Relaxed crystal structures

Sm2O2Se (P-3m1), relaxed in r2SCAN+rVV10:
{"group": "P-3m1", "cell": {"a": 3.921, "c": 6.919}, "sites": [["Sm", "2d", "1/3", "2/3", 0.289], ["O", "2d", "1/3", "2/3", 0.6257], ["Se", "1a", 0, 0, 0]]}

Hg2CdO2(SeO4) (P-1), relaxed in r2SCAN+rVV10:
{"group": "P-1", "cell": {"a": 6.906, "b": 7.163, "c": 7.456, "alpha": 74.69, "beta": 67.21, "gamma": 63.95}, "sites": [["Hg", "2i", 0.1584, 0.3578, 0.2926], ["Hg", "2i", 0.3394, 0.6391, 0.7072], ["Cd", "2i", 0.3313, 0.136, 0.712], ["Se", "2i", 0.2024, 0.8689, 0.1891], ["O", "2i", 0.0616, 0.0737, 0.6619], ["O", "2i", 0.1465, 0.4766, 0.7462], ["O", "2i", 0.2231, 0.0843, 0.0475], ["O", "2i", 0.2757, 0.679, 0.0646], ["O", "2i", 0.3667, 0.7905, 0.3285], ["O", "2i", 0.4513, 0.1998, 0.3618]]}

K2SeO4 (Pnma), relaxed in r2SCAN+rVV10:
{"group": "Pnma", "cell": {"a": 7.565, "b": 5.876, "c": 10.322}, "sites": [["K", "4c", 0.0078, 0.25, 0.2043], ["K", "4c", 0.3377, 0.25, 0.9148], ["Se", "4c", 0.276, 0.25, 0.5786], ["O", "4c", 0.1947, 0.25, 0.4299], ["O", "4c", 0.4928, 0.25, 0.5773], ["O", "8d", 0.202, 0.0213, 0.6534]]}
